Relaxed point defects in GeS (R-3)

Each is one defect in a periodic cell, named by the atoms that it adds and removes. Nearby atoms may have rearranged, and its site needn't be the most stable one. Unless it was free, the lattice is the bulk crystal's, which may come from another functional.

One Ge vacancy (Ge23S24, charge -2), loosely relaxed in r2SCAN+rVV10:
47
Lattice="8.5543 -4.9388 -4.5323 0 9.8776 -4.5323 8.5543 4.9388 4.5323" pbc="T T T"
Ge 7.762 2.577 -5.673
Ge 10.225 3.036 -5.674
Ge 6.075 4.453 -5.677
Ge 11.01 5.392 -5.695
Ge 6.91 6.827 -5.699
Ge 9.379 7.277 -5.702
Ge 2.067 8.715 -4.488
Ge 14.591 9.422 -4.515
S 7.247 1.217 -3.97
S 4.665 4.19 -3.953
S 12.424 5.694 -3.974
S 5.939 7.902 -3.987
S 9.793 8.658 -3.974
S 11.118 1.931 -3.938
S 3.584 10.506 -2.997
S 5.956 -1.997 -2.873
S 9.824 -1.348 -2.917
S 15.887 6.207 -2.883
S 2.54 6.989 -2.896
S 13.159 9.105 -2.796
Ge 7.732 2.575 -2.264
Ge 6.09 4.459 -2.262
Ge 11.011 5.416 -2.271
Ge 6.895 6.822 -2.282
Ge 9.353 7.293 -2.269
Ge 10.191 3.049 -2.248
S 13.187 -0.813 -1.711
S 14.477 2.964 -1.71
S 7.277 11.149 -1.667
S 1.254 3.606 -1.622
S 11.105 11.97 -1.594
S 3.552 0.691 -1.534
S 7.223 1.227 -0.568
S 4.67 4.167 -0.564
S 12.416 5.704 -0.571
S 5.93 7.905 -0.59
S 9.794 8.675 -0.571
S 11.122 1.949 -0.544
Ge 1.367 1.854 -0.014
Ge 15.635 1.911 -0.042
Ge 7.932 12.591 -0.012
Ge 7.755 2.579 1.146
Ge 6.892 6.839 1.134
Ge 10.216 3.064 1.18
Ge 6.083 4.456 1.151
Ge 10.997 5.428 1.16
Ge 9.359 7.305 1.15

One Ge vacancy (Ge23S24, charge -4), loosely relaxed in r2SCAN+rVV10:
47
Lattice="8.5543 -4.9388 -4.5323 0 9.8776 -4.5323 8.5543 4.9388 4.5323" pbc="T T T"
Ge 10.98 5.445 -5.762
Ge 7.73 2.458 -5.689
Ge 6.797 6.801 -5.684
Ge 9.25 7.232 -5.658
Ge 10.17 3.07 -5.543
Ge 6.105 4.389 -5.512
Ge 7.504 -2.866 -4.541
Ge 1.651 8.247 -4.404
Ge 14.728 9.497 -4.381
S 12.438 5.774 -4.097
S 7.262 1.029 -4.05
S 5.814 7.947 -4.04
S 9.77 8.674 -3.993
S 11.145 2.002 -3.822
S 4.684 4.141 -3.795
S 5.906 -2.154 -2.958
S 9.536 -1.656 -3.044
S 3.687 10.743 -3.018
S 15.87 6.042 -2.916
S 2.549 6.943 -2.746
S 13.247 9.036 -2.704
Ge 7.757 2.625 -2.464
Ge 10.951 5.459 -2.413
Ge 6.878 6.816 -2.384
Ge 9.322 7.351 -2.238
Ge 10.175 3.106 -2.102
Ge 6.113 4.453 -2.058
S 7.286 11.11 -1.838
S 3.779 0.792 -1.736
S 14.611 2.942 -1.686
S 13.271 -0.739 -1.552
S 1.277 3.463 -1.555
S 11.159 12.009 -1.57
S 7.311 1.271 -0.694
S 12.396 5.753 -0.706
S 5.95 7.917 -0.645
S 9.84 8.772 -0.558
S 11.287 1.983 -0.452
S 4.55 4.182 -0.401
Ge 2.011 1.204 -0.167
Ge 7.756 12.42 -0.053
Ge 7.769 2.656 1.013
Ge 11.019 5.482 1.046
Ge 6.931 6.866 1.086
Ge 9.388 7.367 1.129
Ge 10.245 3.11 1.166
Ge 6.063 4.504 1.208

One Ge vacancy (Ge23S24, charge -5, atomic moments summing to 0.7 μB), loosely relaxed in r2SCAN+rVV10:
47
Lattice="8.5543 -4.9388 -4.5323 0 9.8776 -4.5323 8.5543 4.9388 4.5323" pbc="T T T"
Ge 10.98 5.428 -5.772
Ge 7.726 2.472 -5.697
Ge 6.811 6.803 -5.707
Ge 9.262 7.224 -5.666
Ge 10.171 3.053 -5.555
Ge 6.104 4.4 -5.535
Ge 7.477 -2.835 -4.576
Ge 1.644 8.231 -4.374
Ge 14.754 9.501 -4.378
S 7.251 1.044 -4.054
S 12.437 5.76 -4.1
S 5.823 7.937 -4.05
S 9.777 8.653 -3.983
S 11.128 2.003 -3.806
S 4.693 4.139 -3.803
S 5.918 -2.103 -2.955
S 9.582 -1.617 -3.011
S 3.716 10.731 -3.002
S 15.833 6.054 -2.911
S 2.537 6.878 -2.726
S 13.242 9.011 -2.711
Ge 7.754 2.63 -2.465
Ge 10.951 5.448 -2.417
Ge 6.889 6.805 -2.4
Ge 9.327 7.336 -2.23
Ge 10.164 3.11 -2.084
Ge 6.116 4.454 -2.063
S 7.268 11.091 -1.849
S 3.803 0.808 -1.748
S 14.541 2.94 -1.727
S 13.287 -0.747 -1.555
S 1.301 3.523 -1.57
S 11.146 11.989 -1.565
S 7.315 1.276 -0.693
S 12.379 5.749 -0.702
S 5.952 7.898 -0.662
S 9.837 8.767 -0.562
S 11.27 1.983 -0.432
S 4.562 4.188 -0.4
Ge 2.029 1.206 -0.152
Ge 7.754 12.42 -0.062
Ge 7.767 2.652 1.026
Ge 11.006 5.494 1.064
Ge 6.937 6.87 1.085
Ge 10.236 3.118 1.189
Ge 6.078 4.508 1.211
Ge 9.389 7.388 1.154

One S vacancy (Ge24S23, charge -2), relaxed in r2SCAN+rVV10:
47
Lattice="8.5543 -4.9388 -4.5323 0 9.8776 -4.5323 8.5543 4.9388 4.5323" pbc="T T T"
Ge 11.218 5.472 -5.931
Ge 7.744 2.624 -5.695
Ge 6.052 4.482 -5.659
Ge 6.904 6.841 -5.663
Ge 10.208 3.179 -5.625
Ge 9.416 7.196 -5.587
Ge 9.549 -2.776 -4.463
Ge 1.716 8.177 -4.503
Ge 14.625 9.374 -4.524
S 7.223 1.243 -4.001
S 11.07 1.912 -3.958
S 4.618 4.172 -3.952
S 12.459 5.694 -4.007
S 5.899 7.932 -3.956
S 9.777 8.714 -3.938
S 5.972 -1.987 -2.881
S 15.815 6.167 -2.854
S 9.698 -1.262 -2.787
S 2.427 6.865 -2.803
S 13.173 9.141 -2.828
Ge 10.982 5.415 -2.394
Ge 7.708 2.592 -2.294
Ge 10.165 3.062 -2.288
Ge 6.06 4.467 -2.281
Ge 6.893 6.827 -2.284
Ge 9.356 7.306 -2.275
S 3.984 0.816 -1.878
S 13.199 -0.809 -1.709
S 14.547 2.955 -1.68
S 7.2 11.104 -1.718
S 11.102 11.841 -1.655
S 1.255 3.65 -1.624
S 12.366 5.656 -0.655
S 7.213 1.241 -0.583
S 11.102 1.972 -0.566
S 5.944 7.891 -0.561
S 4.662 4.203 -0.55
S 9.807 8.646 -0.531
Ge 15.556 1.83 -0.002
Ge 7.78 12.478 -0.014
Ge 2.976 0.53 0.249
Ge 7.737 2.585 1.132
Ge 6.09 4.465 1.148
Ge 11.029 5.408 1.126
Ge 6.921 6.815 1.146
Ge 10.197 3.063 1.166
Ge 9.379 7.261 1.171

One S vacancy (Ge24S23, charge -4), relaxed in r2SCAN+rVV10:
47
Lattice="8.5543 -4.9388 -4.5323 0 9.8776 -4.5323 8.5543 4.9388 4.5323" pbc="T T T"
Ge 11.045 5.461 -5.965
Ge 7.73 2.572 -5.691
Ge 6.827 6.839 -5.683
Ge 6.065 4.452 -5.575
Ge 10.165 3.158 -5.547
Ge 9.309 7.208 -5.534
Ge 14.605 9.354 -4.511
Ge 9.577 -2.747 -4.436
Ge 1.807 8.253 -4.438
S 7.197 1.132 -4.064
S 12.382 5.763 -4.14
S 5.751 7.934 -4.043
S 11.072 1.935 -3.88
S 9.709 8.664 -3.855
S 4.671 4.151 -3.84
S 5.958 -2.042 -2.97
S 15.862 6.203 -2.938
S 13.199 9.102 -2.76
S 9.655 -1.249 -2.733
S 2.453 6.897 -2.74
Ge 10.954 5.417 -2.447
Ge 7.697 2.517 -2.346
Ge 6.804 6.839 -2.343
Ge 10.138 3.065 -2.174
Ge 9.274 7.249 -2.159
Ge 6.114 4.441 -2.101
S 3.978 0.823 -1.955
S 14.603 2.928 -1.792
S 7.347 11.174 -1.796
S 13.124 -0.908 -1.609
S 1.311 3.683 -1.583
S 11.221 11.928 -1.579
S 12.414 5.714 -0.767
S 5.882 7.975 -0.651
S 7.268 1.144 -0.635
S 11.179 1.959 -0.498
S 9.819 8.677 -0.493
S 4.62 4.113 -0.432
Ge 15.577 1.794 -0.099
Ge 7.856 12.555 -0.079
Ge 3.057 0.624 0.253
Ge 7.799 2.659 0.979
Ge 11.047 5.436 1.002
Ge 6.941 6.774 0.969
Ge 10.251 3.095 1.204
Ge 9.383 7.273 1.205
Ge 6.077 4.446 1.253

One interstitial Ge atom (Ge25S24, charge +2), loosely relaxed in r2SCAN+rVV10:
49
Lattice="8.5543 -4.9388 -4.5323 0 9.8776 -4.5323 8.5543 4.9388 4.5323" pbc="T T T"
Ge 10.995 5.452 -5.699
Ge 6.883 6.994 -5.684
Ge 9.363 7.357 -5.697
Ge 10.169 3.109 -5.635
Ge 6.015 4.673 -5.609
Ge 7.7 2.838 -5.501
Ge 9.37 -2.574 -4.516
Ge 1.601 8.019 -4.526
Ge 14.53 9.593 -4.55
S 7.212 1.274 -3.995
S 11.098 1.93 -3.987
S 12.436 5.656 -4.01
S 4.602 4.257 -3.931
S 5.968 8.019 -3.921
S 9.892 8.651 -3.949
S 5.933 -1.789 -2.87
S 9.872 -1.159 -2.868
S 3.882 10.643 -2.858
S 15.447 6.635 -2.76
S 2.401 6.845 -2.811
S 13.185 9.268 -2.802
Ge 6.062 4.429 -2.253
Ge 11.039 5.304 -2.301
Ge 6.94 6.77 -2.344
Ge 9.402 7.184 -2.349
Ge 7.711 2.541 -2.219
Ge 10.177 2.972 -2.241
S 14.656 3.018 -1.877
S 1.262 3.606 -1.834
S 13.108 -0.727 -1.675
S 3.931 0.723 -1.701
S 7.179 11.112 -1.552
S 11.072 11.723 -1.61
S 7.225 1.11 -0.568
S 11.145 1.83 -0.571
S 4.607 4.181 -0.564
S 12.494 5.593 -0.623
S 9.941 8.438 -0.554
S 6.04 7.776 -0.535
Ge 2.476 0.476 -0.022
Ge 15.457 2.019 0.008
Ge 7.665 12.713 -0.044
Ge 7.793 9.368 1.038
Ge 11.169 5.168 1.113
Ge 6.964 6.516 1.105
Ge 9.485 6.955 1.092
Ge 7.722 2.438 1.151
Ge 10.204 2.883 1.152
Ge 5.994 4.24 1.163

One interstitial Ge atom (Ge25S24, charge -2), loosely relaxed in r2SCAN+rVV10:
49
Lattice="8.5543 -4.9388 -4.5323 0 9.8776 -4.5323 8.5543 4.9388 4.5323" pbc="T T T"
Ge 11.007 5.314 -5.887
Ge 7.857 2.489 -5.77
Ge 6.886 6.747 -5.785
Ge 9.331 7.145 -5.759
Ge 6.198 4.371 -5.603
Ge 10.315 2.934 -5.422
Ge 14.817 9.365 -4.581
Ge 9.35 -2.526 -4.505
S 12.42 5.821 -4.198
S 7.196 1.155 -4.078
S 5.924 7.859 -4.093
S 4.683 4.103 -3.964
Ge 1.545 8.226 -4.026
S 9.704 8.555 -3.989
S 11.236 1.89 -3.649
S 15.776 6.112 -2.962
S 3.906 10.72 -3.025
S 5.854 -2.072 -2.932
S 9.778 -1.165 -2.767
S 13.36 8.89 -2.827
S 2.717 6.84 -2.642
Ge 11.2 10.168 -2.638
Ge 10.977 5.38 -2.511
Ge 7.783 2.576 -2.425
Ge 6.85 6.784 -2.351
Ge 6.084 4.41 -2.238
Ge 9.3 7.214 -2.216
Ge 10.188 3.07 -2.012
S 3.937 0.983 -1.909
S 7.327 11.039 -1.883
S 14.409 2.968 -1.78
S 13.271 -0.784 -1.658
S 1.203 3.804 -1.688
S 11.322 12.306 -1.37
S 12.412 5.838 -0.815
S 7.296 1.245 -0.669
S 5.905 7.91 -0.658
S 9.757 8.736 -0.584
S 4.627 4.171 -0.536
Ge 2.469 0.57 -0.206
S 11.236 1.79 -0.063
Ge 15.47 1.891 -0.116
Ge 7.841 12.375 -0.137
Ge 7.785 2.635 1.022
Ge 11.056 5.574 0.95
Ge 6.088 4.462 1.127
Ge 6.858 6.833 1.067
Ge 9.309 7.343 1.15
Ge 10.211 3.268 1.316

One interstitial Ge atom (Ge25S24, charge -4), relaxed in r2SCAN+rVV10:
49
Lattice="8.5543 -4.9388 -4.5323 0 9.8776 -4.5323 8.5543 4.9388 4.5323" pbc="T T T"
Ge 7.739 2.512 -5.941
Ge 9.284 7.043 -5.785
Ge 11.008 5.284 -5.728
Ge 6.842 6.716 -5.677
Ge 10.191 2.952 -5.593
Ge 6.075 4.358 -5.453
Ge 9.32 -2.544 -4.612
S 7.332 1.018 -4.297
Ge 1.544 8.229 -4.291
Ge 14.582 9.468 -4.279
S 9.928 8.297 -4.057
S 12.415 5.691 -4.019
S 6.054 7.907 -3.954
S 11.224 1.954 -3.853
S 4.699 4.145 -3.689
S 15.862 6.158 -3.215
S 5.958 -1.924 -2.8
S 9.773 -1.276 -2.789
S 2.652 6.904 -2.797
S 3.912 10.686 -2.842
Ge 9.663 10.417 -2.703
Ge 7.768 2.496 -2.594
S 13.097 9.167 -2.573
Ge 10.194 3.039 -2.161
Ge 11.035 5.38 -2.249
Ge 6.944 6.709 -2.231
Ge 9.374 7.181 -2.104
S 7.36 11.077 -2.082
Ge 6.168 4.342 -1.94
S 1.196 3.771 -1.772
S 4.047 0.798 -1.687
S 14.413 3.069 -1.714
S 11.122 12.185 -1.563
S 13.068 -0.735 -1.405
S 7.422 1.073 -0.858
S 9.936 8.986 -0.879
S 12.448 5.783 -0.561
S 6.027 7.857 -0.544
S 11.311 2.117 -0.42
S 4.479 4.222 -0.386
Ge 7.714 12.665 -0.298
Ge 2.513 0.61 -0.058
Ge 15.393 1.934 -0.04
Ge 7.663 2.745 0.708
Ge 9.29 7.281 1.018
Ge 10.133 3.316 1.108
Ge 11.039 5.604 1.22
Ge 6.89 6.74 1.266
Ge 5.896 4.438 1.351

One interstitial S atom (Ge24S25, charge +2), loosely relaxed in r2SCAN+rVV10:
49
Lattice="8.5543 -4.9388 -4.5323 0 9.8776 -4.5323 8.5543 4.9388 4.5323" pbc="T T T"
Ge 10.988 5.458 -5.697
Ge 6.816 6.847 -5.694
Ge 9.279 7.303 -5.739
Ge 7.841 2.537 -5.634
Ge 10.266 3.064 -5.643
Ge 6.22 4.445 -5.539
Ge 14.916 9.398 -4.667
Ge 9.348 -2.46 -4.538
Ge 1.753 8.073 -4.488
S 7.281 1.172 -3.976
S 4.634 4.153 -3.995
S 12.351 5.797 -3.978
S 5.814 7.882 -4.003
S 9.417 8.659 -3.972
S 11.205 2.028 -3.915
S 11.851 9.553 -3.213
S 5.821 -2.04 -2.89
S 15.866 6.186 -2.852
S 13.6 8.68 -2.881
S 9.812 -1.128 -2.807
S 2.691 6.95 -2.8
S 3.87 10.744 -2.833
Ge 7.714 2.553 -2.272
Ge 6.008 4.406 -2.253
Ge 10.946 5.453 -2.28
Ge 6.749 6.799 -2.285
Ge 10.163 3.079 -2.247
Ge 9.207 7.261 -2.239
S 3.87 0.859 -1.728
S 14.43 2.982 -1.736
S 1.251 3.813 -1.723
S 7.364 11.047 -1.719
S 11.285 12.013 -1.674
S 13.304 -0.768 -1.64
S 7.283 1.195 -0.565
S 12.374 5.776 -0.603
S 5.857 7.915 -0.585
S 9.758 8.671 -0.6
S 11.162 2.038 -0.543
S 4.621 4.146 -0.526
Ge 15.467 1.95 -0.059
Ge 2.466 0.597 -0.009
Ge 7.917 12.405 -0.042
Ge 7.765 2.569 1.129
Ge 6.094 4.442 1.127
Ge 10.983 5.509 1.128
Ge 6.843 6.839 1.107
Ge 9.29 7.36 1.137
Ge 10.215 3.124 1.161

One interstitial S atom (Ge24S25, charge -4), relaxed in r2SCAN+rVV10:
49
Lattice="8.5543 -4.9388 -4.5323 0 9.8776 -4.5323 8.5543 4.9388 4.5323" pbc="T T T"
S 8.561 4.936 -7.371
Ge 7.757 2.587 -5.652
Ge 10.975 5.412 -5.66
Ge 6.94 6.787 -5.66
Ge 10.158 3.098 -5.556
Ge 6.173 4.46 -5.553
Ge 9.346 7.243 -5.555
Ge 9.357 -2.593 -4.555
Ge 1.624 8.025 -4.552
Ge 14.696 9.404 -4.547
S 7.237 1.093 -4.034
S 12.524 5.752 -4.041
S 5.89 7.975 -4.037
S 11.145 1.941 -3.864
S 4.682 4.194 -3.857
S 9.837 8.684 -3.862
S 6.009 -2.056 -2.901
S 15.847 6.235 -2.907
S 3.779 10.625 -2.908
S 9.825 -1.3 -2.772
S 2.553 6.993 -2.777
S 13.338 9.129 -2.769
Ge 7.737 2.531 -2.367
Ge 11.03 5.425 -2.38
Ge 6.899 6.844 -2.371
Ge 10.182 3.066 -2.168
Ge 6.149 4.458 -2.164
Ge 9.358 7.281 -2.166
S 3.88 0.743 -1.818
S 14.525 2.995 -1.817
S 7.279 11.072 -1.815
S 13.148 -0.816 -1.634
S 1.324 3.838 -1.644
S 11.222 11.78 -1.648
S 7.251 1.169 -0.659
S 12.445 5.712 -0.661
S 5.928 7.931 -0.666
S 11.19 1.946 -0.48
S 4.664 4.163 -0.482
S 9.868 8.71 -0.486
Ge 2.388 0.475 -0.121
Ge 15.509 1.842 -0.123
Ge 7.771 12.513 -0.12
Ge 7.756 2.596 1.022
Ge 10.967 5.42 1.024
Ge 6.934 6.808 1.019
Ge 10.215 3.034 1.219
Ge 6.081 4.45 1.232
Ge 9.378 7.347 1.218

One interstitial S atom (Ge24S25, charge +1, atomic moments summing to 0.7 μB), loosely relaxed in r2SCAN+rVV10:
49
Lattice="8.5543 -4.9388 -4.5323 0 9.8776 -4.5323 8.5543 4.9388 4.5323" pbc="T T T"
Ge 10.985 5.469 -5.693
Ge 6.83 6.837 -5.701
Ge 9.28 7.305 -5.73
Ge 7.847 2.545 -5.633
Ge 10.263 3.079 -5.644
Ge 6.23 4.446 -5.531
Ge 14.927 9.401 -4.675
Ge 9.359 -2.469 -4.534
Ge 1.746 8.081 -4.487
S 7.283 1.178 -3.977
S 4.634 4.144 -3.996
S 12.362 5.781 -3.977
S 5.84 7.877 -4.002
S 9.384 8.68 -3.97
S 11.188 2.034 -3.912
S 11.87 9.527 -3.201
S 5.82 -2.048 -2.89
S 15.87 6.194 -2.854
S 13.624 8.674 -2.881
S 9.824 -1.133 -2.804
S 2.689 6.96 -2.799
S 3.867 10.752 -2.835
Ge 7.704 2.573 -2.278
Ge 10.145 3.1 -2.25
Ge 6.009 4.418 -2.257
Ge 10.934 5.461 -2.288
Ge 6.77 6.79 -2.275
Ge 9.214 7.269 -2.237
S 3.866 0.842 -1.732
S 14.453 2.983 -1.73
S 1.252 3.802 -1.725
S 7.353 11.054 -1.726
S 11.249 11.984 -1.669
S 13.303 -0.754 -1.64
S 7.264 1.213 -0.572
S 11.125 2.023 -0.556
S 12.365 5.775 -0.608
S 5.863 7.911 -0.582
S 9.772 8.667 -0.586
S 4.622 4.141 -0.526
Ge 7.918 12.412 -0.05
Ge 2.461 0.591 -0.009
Ge 15.482 1.947 -0.049
Ge 7.762 2.584 1.125
Ge 6.097 4.448 1.125
Ge 10.975 5.491 1.123
Ge 6.852 6.83 1.108
Ge 9.292 7.339 1.138
Ge 10.206 3.12 1.158

Ge in place of one S atom (Ge25S23, charge -2), loosely relaxed in r2SCAN+rVV10:
48
Lattice="8.5543 -4.9388 -4.5323 0 9.8776 -4.5323 8.5543 4.9388 4.5323" pbc="T T T"
Ge 7.799 2.612 -5.672
Ge 11.188 5.474 -5.716
Ge 6.845 6.815 -5.74
Ge 10.267 3.154 -5.602
Ge 6.09 4.447 -5.594
Ge 9.342 7.181 -5.629
Ge 9.344 -2.675 -4.572
Ge 1.772 8.167 -4.489
Ge 14.516 9.25 -4.548
S 5.852 7.971 -4.098
S 7.283 1.178 -4.045
S 11.164 1.99 -3.906
S 4.724 4.126 -3.852
S 12.422 5.748 -3.875
S 9.764 8.592 -3.931
S 5.912 -2.079 -2.999
S 15.941 6.193 -2.878
S 9.666 -1.286 -2.822
S 2.568 6.93 -2.786
S 13.198 9.023 -2.74
Ge 4.483 11.113 -2.742
Ge 6.814 6.847 -2.377
Ge 7.764 2.545 -2.318
Ge 10.945 5.409 -2.26
Ge 10.195 3.05 -2.183
Ge 9.273 7.248 -2.201
Ge 6.147 4.448 -2.115
S 14.481 2.937 -1.871
S 3.866 0.814 -1.827
S 7.448 11.149 -1.76
S 13.059 -1.203 -1.676
S 1.224 3.745 -1.658
S 11.244 11.889 -1.601
S 5.86 8.015 -0.732
S 7.36 1.126 -0.647
S 12.388 5.729 -0.601
S 11.219 1.943 -0.507
S 4.672 4.026 -0.45
S 9.826 8.665 -0.54
Ge 15.394 1.758 -0.198
Ge 7.844 12.536 -0.033
Ge 2.669 0.642 0.071
Ge 6.865 6.803 0.906
Ge 7.84 2.624 0.985
Ge 10.951 5.431 1.083
Ge 10.271 3.052 1.194
Ge 6.121 4.423 1.228
Ge 9.303 7.309 1.159

Ge in place of one S atom (Ge25S23, charge -4), relaxed in r2SCAN+rVV10:
48
Lattice="8.5543 -4.9388 -4.5323 0 9.8776 -4.5323 8.5543 4.9388 4.5323" pbc="T T T"
Ge 11.253 5.319 -5.751
Ge 7.774 2.453 -5.701
Ge 9.407 7.017 -5.68
Ge 10.234 3.041 -5.623
Ge 6.245 4.436 -5.625
Ge 6.926 6.815 -5.4
Ge 9.426 -2.695 -4.557
Ge 1.72 8.047 -4.55
Ge 14.684 9.375 -4.468
S 7.319 1.013 -4.06
S 9.875 8.484 -3.994
S 11.148 1.87 -3.924
S 4.817 4.1 -3.897
S 12.455 5.709 -3.905
S 5.477 8.839 -3.713
S 15.882 6.07 -2.947
Ge 4.461 10.795 -2.922
S 9.905 -1.384 -2.806
S 2.543 6.828 -2.849
S 13.305 9.014 -2.753
S 6.015 -2.035 -2.732
Ge 7.732 2.613 -2.47
Ge 6.555 7.194 -2.515
Ge 10.85 5.399 -2.385
Ge 10.178 3 -2.236
Ge 9.108 7.273 -2.244
Ge 6.178 4.661 -2.136
S 3.842 0.728 -1.886
S 7.381 11.15 -1.788
S 14.571 2.869 -1.657
S 1.291 3.696 -1.687
S 11.138 11.804 -1.717
S 13.239 -0.819 -1.621
S 7.283 1.252 -0.719
S 12.28 5.699 -0.676
S 9.852 8.658 -0.578
S 11.218 1.918 -0.525
S 4.62 4.131 -0.511
S 5.897 8.067 -0.473
Ge 2.618 0.485 -0.01
Ge 7.817 12.477 -0.025
Ge 15.522 1.84 0.115
Ge 7.759 2.636 0.978
Ge 10.905 5.408 1.043
Ge 10.201 3.036 1.105
Ge 6.065 4.467 1.148
Ge 6.892 6.819 1.051
Ge 9.32 7.312 1.11

S in place of one Ge atom (Ge23S25, charge +2), relaxed in r2SCAN+rVV10:
48
Lattice="8.5543 -4.9388 -4.5323 0 9.8776 -4.5323 8.5543 4.9388 4.5323" pbc="T T T"
Ge 7.731 2.556 -5.665
Ge 6.114 4.457 -5.655
Ge 6.922 6.826 -5.666
Ge 10.178 3.021 -5.636
Ge 10.939 5.393 -5.645
Ge 9.363 7.319 -5.645
Ge 9.231 -2.356 -4.539
Ge 1.593 7.728 -4.518
Ge 14.598 9.374 -4.521
S 7.282 1.199 -3.965
S 11.177 1.951 -3.959
S 12.469 5.675 -4.037
S 6.002 7.924 -3.964
S 9.888 8.678 -3.961
S 4.706 4.201 -3.945
S 3.749 10.625 -2.988
S 5.992 -1.922 -2.835
S 10 -1.239 -2.823
S 15.859 6.09 -2.835
S 2.718 6.965 -2.803
S 13.215 9.125 -2.806
Ge 7.776 2.585 -2.273
Ge 10.232 3.051 -2.258
Ge 6.148 4.471 -2.26
Ge 11.069 5.41 -2.27
Ge 6.974 6.82 -2.274
Ge 9.428 7.298 -2.267
S 13.228 -0.777 -1.708
S 14.532 3.016 -1.716
S 1.455 3.709 -1.709
S 7.25 11.042 -1.723
S 11.286 11.916 -1.692
S 3.746 0.686 -1.556
S 7.28 1.196 -0.596
S 11.177 1.943 -0.554
S 4.715 4.19 -0.562
S 5.999 7.919 -0.589
S 9.907 8.671 -0.561
S 12.465 5.675 -0.509
S 2.406 0.452 -0.003
Ge 15.356 1.869 -0.013
Ge 7.629 12.399 -0.006
Ge 7.732 2.548 1.117
Ge 10.181 3.007 1.124
Ge 6.126 4.459 1.135
Ge 10.931 5.385 1.102
Ge 6.917 6.829 1.12
Ge 9.362 7.319 1.116

S in place of one Ge atom (Ge23S25, charge -2), loosely relaxed in r2SCAN+rVV10:
48
Lattice="8.5543 -4.9388 -4.5323 0 9.8776 -4.5323 8.5543 4.9388 4.5323" pbc="T T T"
Ge 11.277 5.358 -5.794
Ge 7.748 2.612 -5.665
Ge 6.066 4.457 -5.674
Ge 6.964 6.773 -5.704
Ge 9.475 7.13 -5.718
Ge 10.207 3.119 -5.626
Ge 9.145 -2.702 -4.571
Ge 1.423 8.088 -4.477
Ge 14.496 9.395 -4.522
S 7.246 1.248 -3.97
S 5.985 7.883 -4.014
S 9.849 8.592 -4.028
S 11.088 1.914 -3.934
S 4.667 4.203 -3.945
S 12.459 5.659 -3.932
S 9.795 -1.351 -2.9
S 2.453 6.933 -2.856
S 5.926 -1.942 -2.804
S 15.786 6.152 -2.815
S 13.118 9.126 -2.783
S 4.302 10.295 -2.673
Ge 7.747 2.602 -2.261
Ge 6.099 4.471 -2.254
Ge 11.008 5.415 -2.279
Ge 6.925 6.827 -2.284
Ge 9.378 7.284 -2.279
Ge 10.198 3.068 -2.238
S 4.336 0.905 -1.895
S 14.475 2.984 -1.768
S 13.134 -0.786 -1.726
S 1.212 3.658 -1.651
S 7.34 11.137 -1.733
S 11.078 12 -1.596
S 12.497 5.719 -0.678
S 4.674 4.193 -0.555
S 5.994 7.924 -0.572
S 9.815 8.67 -0.571
S 7.32 1.28 -0.523
S 11.12 2.01 -0.491
S 1.946 0.422 -0.038
Ge 15.281 1.869 -0.015
Ge 7.594 12.477 0.017
Ge 7.809 2.695 1.149
Ge 6.972 6.801 1.121
Ge 9.476 7.222 1.129
Ge 10.273 3.269 1.184
Ge 6.073 4.481 1.158
Ge 11.344 5.539 1.23

S in place of one Ge atom (Ge23S25, charge -4), loosely relaxed in r2SCAN+rVV10:
48
Lattice="8.5543 -4.9388 -4.5323 0 9.8776 -4.5323 8.5543 4.9388 4.5323" pbc="T T T"
Ge 11.298 5.387 -5.756
Ge 7.748 2.538 -5.701
Ge 6.944 6.777 -5.745
Ge 9.458 7.122 -5.666
Ge 10.188 3.154 -5.567
Ge 6.123 4.434 -5.53
Ge 9.124 -2.693 -4.575
Ge 1.439 8.106 -4.475
Ge 14.474 9.375 -4.483
S 7.282 1.08 -4.085
S 5.959 7.96 -4.116
S 9.858 8.602 -3.996
S 11.129 1.966 -3.891
S 12.49 5.712 -3.905
S 4.703 4.201 -3.814
S 5.875 -1.962 -2.875
S 9.778 -1.365 -2.882
S 15.815 6.107 -2.916
S 2.453 6.981 -2.825
S 13.172 9.117 -2.678
S 4.333 10.335 -2.638
Ge 7.746 2.575 -2.424
Ge 6.91 6.817 -2.412
Ge 10.968 5.428 -2.31
Ge 10.18 3.069 -2.166
Ge 9.344 7.302 -2.231
Ge 6.14 4.455 -2.062
S 4.245 0.887 -1.85
S 14.493 2.967 -1.87
S 7.444 11.166 -1.846
S 13.055 -0.821 -1.634
S 1.237 3.652 -1.649
S 11.135 12.057 -1.581
S 7.373 1.226 -0.657
S 12.464 5.752 -0.702
S 5.989 7.944 -0.688
S 4.539 4.168 -0.456
S 9.861 8.715 -0.54
S 11.227 2.015 -0.447
Ge 15.257 1.863 -0.083
Ge 7.609 12.473 -0.056
S 1.912 0.441 0.314
Ge 7.807 2.732 0.966
Ge 6.958 6.761 0.984
Ge 9.46 7.237 1.115
Ge 10.282 3.268 1.165
Ge 5.996 4.448 1.203
Ge 11.321 5.543 1.208

S in place of one Ge atom (Ge23S25, charge -6), relaxed in r2SCAN+rVV10:
48
Lattice="8.5543 -4.9388 -4.5323 0 9.8776 -4.5323 8.5543 4.9388 4.5323" pbc="T T T"
Ge 10.672 5.451 -5.981
Ge 7.688 2.502 -5.921
Ge 6.846 6.859 -5.732
Ge 9.25 7.498 -5.561
Ge 6.141 4.453 -5.55
Ge 10.042 3.092 -5.347
S 2.899 9.566 -4.688
Ge 14.722 9.48 -4.485
S 12.199 5.807 -4.299
Ge 1.728 7.656 -4.278
Ge 9.617 -2.732 -4.231
S 7.183 1.098 -4.231
S 5.872 7.859 -3.971
S 4.574 4.345 -3.917
S 9.741 8.81 -3.778
S 11.257 2.076 -3.68
S 15.67 6.054 -3.125
S 3.816 10.263 -3.01
S 5.776 -2.005 -2.901
S 13.298 9.094 -2.772
S 9.622 -0.965 -2.689
Ge 7.708 2.495 -2.513
Ge 10.912 5.463 -2.474
S 2.572 6.779 -2.412
Ge 6.873 6.739 -2.287
Ge 6.035 4.351 -2.196
Ge 9.302 7.326 -2.158
S 4.338 1.328 -2.138
Ge 10.124 3.115 -2.022
S 7.355 11.203 -1.984
S 14.531 2.955 -1.757
S 13.221 -0.83 -1.583
S 1.236 3.654 -1.519
S 11.135 11.518 -1.538
S 12.505 5.841 -0.961
S 7.324 1.161 -0.739
S 5.93 7.904 -0.617
S 4.656 4.217 -0.415
S 9.752 8.624 -0.382
S 11.25 2.1 -0.332
Ge 7.782 12.473 -0.165
Ge 15.594 1.977 0
Ge 7.919 2.754 0.833
Ge 11.423 5.538 1.043
Ge 6.966 6.796 1.086
Ge 6.154 4.467 1.26
Ge 9.46 7.139 1.327
Ge 10.362 3.212 1.467
